Relaxed structures from a DFT study of Al on Si's site at the Frank partial of interstitial type in Si (Fd-3m)

They can include metastable forms and reference structures, such as a clean host or a free molecule. Learned potentials proposed many of the starting structures, and made any amorphous part.

The defect in the dipole's cell (AlSi623, charge -1), relaxed in r2SCAN:
624
Lattice="20.0514 -20.3168 -0.0005 20.2121 20.3168 -0.0013 0 0 15.3992" pbc="T T T"
Si 25.355 -12.394 0.02
Si 18.647 -9.759 0.019
Si 14.116 -9.162 0.004
Si 20.895 -9.01 0.038
Si 14.134 -6.771 0.043
Si 25.567 6.783 0.038
Si 18.797 9.021 0.037
Si 25.581 9.176 0
Si 21.046 9.77 0.016
Si 14.334 12.401 0.019
Si 25.369 -10.051 0.056
Si 27.654 -9.522 0.1
Si 27.649 -7.142 0.113
Si 20.922 -6.658 0.078
Si 29.911 -6.553 0.122
Si 23.201 -5.97 0.097
Si 16.368 -5.898 0.067
Si 23.251 -3.592 0.136
Si 16.383 -3.518 0.117
Si 11.798 -2.812 0.12
Si 18.661 -2.738 0.126
Si 21.04 2.749 0.124
Si 27.928 2.811 0.105
Si 23.32 3.528 0.112
Si 16.452 3.604 0.138
Si 23.331 5.909 0.063
Si 16.495 5.98 0.098
Si 9.776 6.563 0.13
Si 18.774 6.669 0.076
Si 12.04 7.145 0.117
Si 12.036 9.527 0.099
Si 14.321 10.058 0.057
Si 29.941 -4.157 0.158
Si 25.539 -2.885 0.154
Si 18.712 -0.365 0.189
Si 20.988 0.376 0.188
Si 14.165 2.895 0.166
Si 9.757 4.166 0.176
Si 25.553 -0.46 0.266
Si 14.174 0.474 0.279
Si 11.914 -0.295 0.426
Si 27.833 0.284 0.373
Si 8.3 -1.339 1.473
Si 31.393 1.41 1.516
Si 6.013 -1.135 1.599
Si 33.67 1.152 1.631
Si 33.744 -1.115 1.673
Si 5.953 1.126 1.656
Si 3.843 1.955 1.74
Si 37.802 1.978 1.731
Si 22.085 18.35 1.733
Si 19.739 -19.146 1.751
Si 17.556 -15.996 1.838
Si 6.385 -4.767 1.84
Si 8.503 -3.635 1.84
Si 35.851 -1.939 1.757
Si 22.129 16.008 1.835
Si 19.937 19.158 1.752
Si 24.116 -16.062 1.87
Si 19.751 -15.205 1.855
Si 26.441 -13.251 1.944
Si 13.086 -13.194 1.871
Si 19.752 -12.873 1.898
Si 15.267 -12.224 1.89
Si 21.986 -12.144 1.919
Si 15.274 -9.869 1.926
Si 10.808 -9.574 1.891
Si 17.502 -9.015 1.947
Si 10.855 -7.196 1.888
Si 33.333 -4.748 1.906
Si 35.625 -4.241 1.871
Si 31.205 3.689 1.869
Si 6.36 4.74 1.898
Si 33.317 4.803 1.851
Si 28.844 7.211 1.882
Si 22.195 9.03 1.944
Si 28.886 9.589 1.889
Si 24.424 9.887 1.922
Si 17.703 12.156 1.918
Si 24.43 12.245 1.885
Si 19.938 12.885 1.896
Si 26.613 13.224 1.865
Si 19.934 15.216 1.853
Si 28.739 -10.44 2.028
Si 22.01 -9.808 1.96
Si 24.285 -9.18 1.983
Si 30.998 -7.489 2.032
Si 24.309 -6.816 2.018
Si 17.519 -6.654 1.988
Si 26.589 -6.197 2.041
Si 12.976 -6.032 1.971
Si 19.781 -5.88 2.006
Si 12.966 -3.595 2.035
Si 19.815 -3.517 2.046
Si 15.227 -2.736 2.049
Si 24.48 2.744 2.04
Si 19.885 3.529 2.045
Si 26.744 3.596 2.016
Si 19.916 5.893 2.004
Si 26.726 6.038 1.962
Si 13.107 6.209 2.045
Si 22.179 6.667 1.984
Si 15.387 6.828 2.02
Si 8.693 7.498 2.04
Si 15.409 9.191 1.984
Si 17.684 9.821 1.959
Si 10.953 10.448 2.027
Si 13.254 13.249 1.951
Si 26.633 -3.789 2.072
Si 28.914 -3.147 2.122
Si 22.103 -2.787 2.062
Si 22.131 -0.41 2.118
Si 17.57 0.422 2.121
Si 17.596 2.798 2.065
Si 10.791 3.158 2.135
Si 13.07 3.802 2.081
Si 15.304 -0.34 2.176
Si 24.401 0.348 2.157
Si 28.847 -0.709 2.407
Si 10.876 0.72 2.425
Si 8.826 -0.068 3.336
Si 30.884 0.096 3.348
Si 5.034 -1.925 3.546
Si 32.549 -1.577 3.596
Si 2.879 -1.159 3.649
Si 7.152 1.596 3.576
Si 34.668 1.937 3.562
Si 20.755 -18.343 3.681
Si 36.855 -1.142 3.676
Si 2.841 1.155 3.664
Si 36.82 1.172 3.66
Si 18.937 18.354 3.689
Si 20.829 -16.001 3.776
Si 23.046 -15.263 3.797
Si 16.469 -15.227 3.772
Si 16.431 -12.905 3.811
Si 23.078 -12.949 3.841
Si 18.643 -12.098 3.828
Si 11.954 -10.23 3.82
Si 9.706 -6.541 3.803
Si 5.18 -4.215 3.755
Si 9.726 -4.151 3.788
Si 32.252 -3.866 3.819
Si 7.444 3.882 3.819
Si 29.965 4.188 3.797
Si 34.516 4.229 3.763
Si 29.983 6.571 3.809
Si 32.122 7.725 3.799
Si 25.581 9.176 3.849
Si 27.74 10.249 3.814
Si 21.049 12.112 3.824
Si 27.783 12.613 3.794
Si 23.262 12.92 3.806
Si 16.614 12.96 3.842
Si 23.225 15.242 3.765
Si 16.643 15.274 3.798
Si 18.86 16.012 3.776
Si 25.357 -12.391 3.869
Si 25.373 -10.047 3.906
Si 18.649 -9.757 3.868
Si 27.657 -9.516 3.949
Si 14.115 -9.163 3.855
Si 20.897 -9.008 3.888
Si 14.133 -6.772 3.893
Si 20.923 -6.657 3.927
Si 23.202 -5.968 3.946
Si 16.367 -5.898 3.917
Si 23.331 5.909 3.911
Si 16.494 5.98 3.948
Si 18.774 6.67 3.926
Si 25.567 6.782 3.884
Si 18.797 9.021 3.887
Si 12.037 9.527 3.949
Si 21.046 9.77 3.865
Si 14.323 10.053 3.91
Si 14.337 12.394 3.874
Si 27.656 -7.134 3.963
Si 29.92 -6.552 3.974
Si 29.94 -4.156 4.016
Si 23.248 -3.592 3.984
Si 16.382 -3.518 3.967
Si 25.535 -2.882 4.005
Si 11.798 -2.813 3.97
Si 18.66 -2.738 3.975
Si 18.71 -0.365 4.038
Si 20.986 0.376 4.034
Si 21.04 2.749 3.972
Si 27.903 2.828 3.96
Si 14.164 2.895 4.015
Si 23.32 3.528 3.957
Si 16.451 3.604 3.987
Si 9.757 4.165 4.026
Si 9.776 6.562 3.98
Si 12.04 7.145 3.967
Si 25.527 -0.459 4.112
Si 14.173 0.473 4.128
Si 27.791 0.305 4.249
Si 11.913 -0.295 4.275
Si 8.299 -1.338 5.323
Si 31.392 1.351 5.33
Si 6.012 -1.135 5.449
Si 33.739 -1.11 5.53
Si 5.951 1.126 5.506
Si 33.682 1.153 5.464
Si 19.754 -19.147 5.608
Si 35.848 -1.942 5.599
Si 3.841 1.956 5.59
Si 37.821 1.981 5.593
Si 22.092 18.349 5.587
Si 19.946 19.158 5.609
Si 24.117 -16.061 5.719
Si 17.564 -15.994 5.691
Si 19.757 -15.203 5.707
Si 13.079 -13.209 5.719
Si 19.755 -12.871 5.749
Si 15.262 -12.232 5.74
Si 10.807 -9.572 5.743
Si 10.854 -7.194 5.739
Si 6.384 -4.766 5.689
Si 33.33 -4.728 5.747
Si 35.626 -4.243 5.72
Si 8.503 -3.634 5.69
Si 31.189 3.65 5.691
Si 6.361 4.741 5.747
Si 33.308 4.782 5.694
Si 28.835 7.222 5.74
Si 28.883 9.598 5.743
Si 24.43 12.245 5.734
Si 19.939 12.883 5.747
Si 26.612 13.225 5.714
Si 19.936 15.215 5.705
Si 22.131 16.007 5.686
Si 26.442 -13.25 5.793
Si 21.989 -12.143 5.769
Si 15.271 -9.874 5.776
Si 22.011 -9.808 5.81
Si 24.286 -9.18 5.833
Si 17.5 -9.018 5.797
Si 17.518 -6.656 5.837
Si 12.975 -6.031 5.821
Si 26.719 6.045 5.816
Si 22.179 6.668 5.832
Si 22.194 9.03 5.793
Si 15.41 9.189 5.836
Si 17.685 9.819 5.81
Si 24.423 9.887 5.771
Si 17.704 12.155 5.769
Si 13.252 13.262 5.795
Si 28.74 -10.437 5.877
Si 31 -7.489 5.885
Si 24.308 -6.816 5.867
Si 26.589 -6.197 5.891
Si 19.78 -5.881 5.855
Si 26.626 -3.789 5.923
Si 12.966 -3.595 5.885
Si 19.813 -3.518 5.896
Si 22.101 -2.787 5.911
Si 15.226 -2.736 5.898
Si 24.471 2.748 5.892
Si 17.595 2.798 5.914
Si 19.884 3.529 5.893
Si 26.732 3.606 5.876
Si 13.07 3.801 5.931
Si 19.916 5.893 5.853
Si 13.107 6.208 5.895
Si 15.388 6.826 5.871
Si 8.693 7.499 5.889
Si 10.955 10.448 5.878
Si 28.905 -3.145 5.974
Si 22.126 -0.41 5.966
Si 15.301 -0.341 6.025
Si 17.567 0.421 5.969
Si 24.394 0.351 6.011
Si 10.791 3.157 5.985
Si 28.817 -0.704 6.257
Si 10.877 0.719 6.275
Si 8.826 -0.068 7.185
Si 30.865 0.082 7.182
Si 5.038 -1.926 7.398
Si 32.538 -1.581 7.449
Si 7.152 1.596 7.426
Si 34.655 1.94 7.414
Si 20.76 -18.343 7.538
Si 2.884 -1.159 7.503
Si 36.842 -1.142 7.524
Si 2.846 1.155 7.518
Si 36.809 1.172 7.503
Si 18.929 18.355 7.537
Si 20.833 -16.001 7.627
Si 23.048 -15.262 7.648
Si 16.465 -15.229 7.621
Si 5.182 -4.216 7.606
Si 9.726 -4.149 7.638
Si 29.967 4.168 7.638
Si 34.509 4.23 7.612
Si 32.121 7.718 7.648
Si 27.781 12.619 7.644
Si 23.226 15.241 7.616
Si 16.642 15.275 7.649
Si 18.859 16.012 7.626
Si 16.429 -12.907 7.661
Si 23.078 -12.949 7.691
Si 25.357 -12.391 7.719
Si 18.642 -12.099 7.677
Si 11.954 -10.234 7.668
Si 18.648 -9.759 7.718
Si 14.114 -9.166 7.704
Si 20.896 -9.01 7.738
Si 14.132 -6.773 7.742
Si 9.706 -6.539 7.653
Si 32.249 -3.869 7.67
Si 7.444 3.882 7.669
Si 29.985 6.559 7.651
Si 25.562 6.786 7.738
Si 18.798 9.02 7.738
Si 25.579 9.179 7.7
Si 21.047 9.769 7.716
Si 27.736 10.256 7.666
Si 21.051 12.11 7.675
Si 14.334 12.403 7.721
Si 23.264 12.919 7.657
Si 16.614 12.961 7.692
Si 25.373 -10.047 7.756
Si 27.657 -9.517 7.799
Si 27.654 -7.135 7.813
Si 20.921 -6.659 7.776
Si 29.918 -6.552 7.824
Si 23.2 -5.97 7.796
Si 16.366 -5.9 7.766
Si 23.243 -3.594 7.834
Si 16.38 -3.519 7.816
Si 11.798 -2.812 7.82
Si 18.658 -2.739 7.824
Si 21.035 2.749 7.822
Si 27.895 2.824 7.813
Si 23.314 3.53 7.81
Si 16.452 3.603 7.837
Si 23.327 5.911 7.762
Si 16.495 5.978 7.798
Si 9.776 6.562 7.829
Si 18.774 6.669 7.776
Si 12.04 7.144 7.816
Si 12.037 9.526 7.799
Si 14.321 10.058 7.758
Si 29.935 -4.154 7.867
Si 25.529 -2.884 7.858
Si 18.705 -0.366 7.885
Si 20.978 0.376 7.88
Si 14.165 2.895 7.866
Si 9.757 4.166 7.875
Si 25.516 -0.461 7.965
Si 14.174 0.474 7.978
Si 11.914 -0.294 8.126
Si 27.777 0.303 8.107
Si 8.302 -1.338 9.174
Si 31.388 1.356 9.153
Si 6.015 -1.136 9.3
Si 33.677 1.153 9.319
Si 35.837 -1.941 9.449
Si 33.725 -1.11 9.39
Si 5.955 1.126 9.357
Si 3.845 1.956 9.443
Si 37.805 1.979 9.443
Si 22.087 18.349 9.436
Si 19.741 -19.147 9.457
Si 17.56 -15.996 9.54
Si 6.385 -4.767 9.541
Si 8.504 -3.634 9.54
Si 31.184 3.65 9.541
Si 33.305 4.779 9.546
Si 22.13 16.007 9.535
Si 19.939 19.158 9.457
Si 24.117 -16.061 9.57
Si 19.754 -15.204 9.556
Si 26.441 -13.251 9.643
Si 13.078 -13.21 9.571
Si 19.752 -12.873 9.598
Si 15.26 -12.233 9.589
Si 21.987 -12.145 9.619
Si 15.27 -9.876 9.626
Si 10.807 -9.572 9.591
Si 17.498 -9.02 9.646
Si 10.855 -7.194 9.587
Si 33.326 -4.726 9.602
Si 35.622 -4.242 9.571
Si 6.361 4.74 9.598
Si 28.835 7.219 9.582
Si 22.195 9.03 9.645
Si 28.884 9.596 9.586
Si 24.423 9.887 9.623
Si 17.704 12.156 9.62
Si 24.431 12.245 9.586
Si 19.939 12.884 9.597
Si 26.613 13.225 9.567
Si 13.25 13.263 9.645
Si 19.935 15.215 9.555
Si 28.739 -10.439 9.727
Si 22.009 -9.809 9.66
Si 24.284 -9.182 9.683
Si 30.998 -7.492 9.734
Si 24.306 -6.819 9.717
Si 17.516 -6.658 9.687
Si 26.586 -6.2 9.741
Si 12.976 -6.031 9.67
Si 19.777 -5.884 9.705
Si 12.967 -3.594 9.735
Si 19.81 -3.52 9.745
Si 15.227 -2.736 9.749
Si 24.466 2.746 9.741
Si 19.885 3.528 9.746
Si 26.728 3.605 9.729
Si 19.916 5.892 9.705
Si 26.718 6.043 9.665
Si 13.107 6.209 9.745
Si 22.179 6.667 9.685
Si 15.388 6.826 9.719
Si 8.693 7.498 9.739
Si 15.409 9.189 9.683
Si 17.684 9.82 9.66
Si 10.954 10.446 9.726
Si 26.622 -3.792 9.773
Si 28.901 -3.145 9.824
Si 22.096 -2.79 9.761
Si 22.111 -0.413 9.81
Si 17.571 0.421 9.822
Si 17.596 2.798 9.765
Si 10.791 3.158 9.835
Si 13.07 3.801 9.781
Si 15.304 -0.34 9.876
Si 24.369 0.349 9.854
Si 28.808 -0.705 10.104
Si 10.878 0.72 10.126
Si 8.828 -0.068 11.036
Si 30.853 0.103 11.012
Si 5.036 -1.926 11.246
Si 32.518 -1.57 11.311
Si 7.155 1.597 11.277
Si 34.63 1.923 11.289
Si 20.756 -18.344 11.385
Si 2.881 -1.159 11.35
Si 36.836 -1.143 11.375
Si 2.842 1.155 11.366
Si 36.793 1.17 11.356
Si 18.923 18.355 11.385
Si 20.829 -16.002 11.477
Si 23.045 -15.264 11.498
Si 16.461 -15.233 11.469
Si 23.076 -12.95 11.541
Si 16.427 -12.91 11.51
Si 18.639 -12.102 11.526
Si 11.953 -10.231 11.516
Si 9.707 -6.541 11.503
Si 5.181 -4.215 11.457
Si 9.727 -4.151 11.488
Si 32.239 -3.863 11.521
Si 7.444 3.882 11.519
Si 29.953 4.183 11.481
Si 34.507 4.22 11.461
Si 29.98 6.565 11.495
Si 32.118 7.723 11.496
Si 27.741 10.249 11.516
Si 21.05 12.111 11.525
Si 27.784 12.613 11.495
Si 23.263 12.919 11.507
Si 16.613 12.962 11.541
Si 23.225 15.241 11.466
Si 16.64 15.277 11.5
Si 18.857 16.013 11.475
Si 25.355 -12.393 11.569
Si 25.37 -10.05 11.606
Si 18.646 -9.761 11.567
Si 27.655 -9.521 11.648
Si 14.114 -9.163 11.554
Si 20.893 -9.012 11.587
Si 14.133 -6.772 11.592
Si 20.918 -6.661 11.626
Si 23.196 -5.975 11.645
Si 16.367 -5.898 11.616
Si 23.331 5.909 11.613
Si 16.495 5.98 11.648
Si 18.774 6.669 11.626
Si 25.566 6.784 11.589
Si 18.797 9.021 11.588
Si 25.582 9.177 11.55
Si 12.037 9.526 11.649
Si 21.046 9.77 11.566
Si 14.322 10.054 11.605
Si 14.335 12.396 11.567
Si 27.65 -7.141 11.663
Si 29.914 -6.558 11.672
Si 29.928 -4.164 11.715
Si 23.24 -3.599 11.683
Si 16.382 -3.518 11.667
Si 25.524 -2.892 11.708
Si 11.799 -2.812 11.67
Si 18.66 -2.738 11.676
Si 18.712 -0.366 11.74
Si 20.988 0.376 11.738
Si 21.039 2.749 11.675
Si 27.893 2.818 11.661
Si 14.165 2.895 11.716
Si 23.319 3.528 11.664
Si 16.452 3.604 11.688
Si 9.757 4.166 11.725
Si 9.776 6.563 11.679
Si 12.04 7.145 11.666
Si 25.488 -0.467 11.797
Si 14.175 0.474 11.828
Si 27.727 0.291 11.934
Si 11.914 -0.295 11.975
Si 8.301 -1.339 13.023
Si 31.313 1.393 12.977
Si 6.014 -1.135 13.149
Si 5.953 1.126 13.206
Si 33.598 1.145 13.18
Si 19.74 -19.147 13.304
Si 35.814 -1.932 13.293
Si 33.691 -1.118 13.269
Si 3.843 1.955 13.29
Si 37.803 1.976 13.29
Si 22.086 18.35 13.284
Si 19.939 19.158 13.304
Si 24.116 -16.062 13.419
Si 17.555 -15.999 13.39
Si 19.749 -15.207 13.406
Si 13.084 -13.196 13.416
Si 19.749 -12.876 13.448
Si 15.264 -12.224 13.437
Si 10.808 -9.574 13.441
Si 10.856 -7.196 13.437
Si 6.385 -4.768 13.39
Si 33.328 -4.739 13.443
Si 35.619 -4.236 13.419
Si 8.504 -3.635 13.39
Si 31.199 3.674 13.364
Si 6.36 4.74 13.447
Si 33.308 4.8 13.387
Si 28.842 7.211 13.438
Si 28.887 9.589 13.439
Si 24.431 12.244 13.435
Si 19.938 12.885 13.446
Si 26.614 13.223 13.415
Si 19.934 15.216 13.405
Si 22.129 16.008 13.385
Si 26.441 -13.251 13.493
Si 21.982 -12.149 13.469
Si 15.274 -9.869 13.475
Si 22.003 -9.815 13.509
Si 24.277 -9.191 13.533
Si 17.501 -9.016 13.496
Si 17.519 -6.655 13.537
Si 12.976 -6.031 13.52
Si 26.724 6.04 13.516
Si 22.18 6.667 13.534
Si 22.195 9.03 13.494
Si 15.409 9.191 13.533
Si 17.684 9.82 13.509
Si 24.424 9.887 13.472
Si 17.703 12.156 13.469
Si 13.25 13.255 13.488
Si 28.738 -10.439 13.577
Si 30.997 -7.491 13.584
Si 24.296 -6.831 13.567
Si 26.572 -6.218 13.59
Si 19.78 -5.881 13.555
Si 26.613 -3.819 13.62
Si 12.967 -3.595 13.584
Si 19.815 -3.517 13.597
Si 22.103 -2.788 13.614
Si 15.227 -2.736 13.599
Si 24.477 2.745 13.595
Si 17.596 2.798 13.615
Si 19.885 3.528 13.596
Si 26.74 3.603 13.582
Si 13.07 3.802 13.631
Si 19.917 5.893 13.554
Si 13.107 6.209 13.595
Si 15.388 6.827 13.569
Si 8.693 7.498 13.589
Si 10.953 10.447 13.576
Si 28.875 -3.168 13.663
Si 22.132 -0.412 13.671
Si 15.304 -0.34 13.726
Si 24.401 0.348 13.719
Si 17.571 0.422 13.672
Si 10.791 3.158 13.685
Si 28.748 -0.754 13.853
Si 10.877 0.719 13.975
Si 8.827 -0.068 14.885
Al 30.786 0.093 14.916
Si 5.035 -1.926 15.095
Si 7.154 1.596 15.126
Si 34.62 1.937 15.109
Si 20.756 -18.344 15.232
Si 32.503 -1.632 15.192
Si 2.881 -1.159 15.199
Si 36.831 -1.143 15.216
Si 2.843 1.154 15.214
Si 36.781 1.172 15.198
Si 18.92 18.358 15.231
Si 20.828 -16.002 15.326
Si 23.045 -15.264 15.347
Si 16.456 -15.231 15.319
Si 5.181 -4.215 15.305
Si 9.727 -4.151 15.338
Si 29.997 4.165 15.337
Si 34.498 4.23 15.308
Si 29.998 6.554 15.349
Si 32.125 7.725 15.346
Si 27.784 12.613 15.344
Si 23.225 15.241 15.315
Si 16.639 15.278 15.346
Si 18.855 16.015 15.324
Si 23.075 -12.951 15.391
Si 16.427 -12.907 15.359
Si 18.639 -12.1 15.376
Si 11.956 -10.231 15.367
Si 9.707 -6.541 15.352
Si 32.261 -3.909 15.376
Si 7.444 3.882 15.369
Si 27.741 10.249 15.364
Si 21.05 12.111 15.374
Si 23.263 12.919 15.356
Si 16.612 12.963 15.39
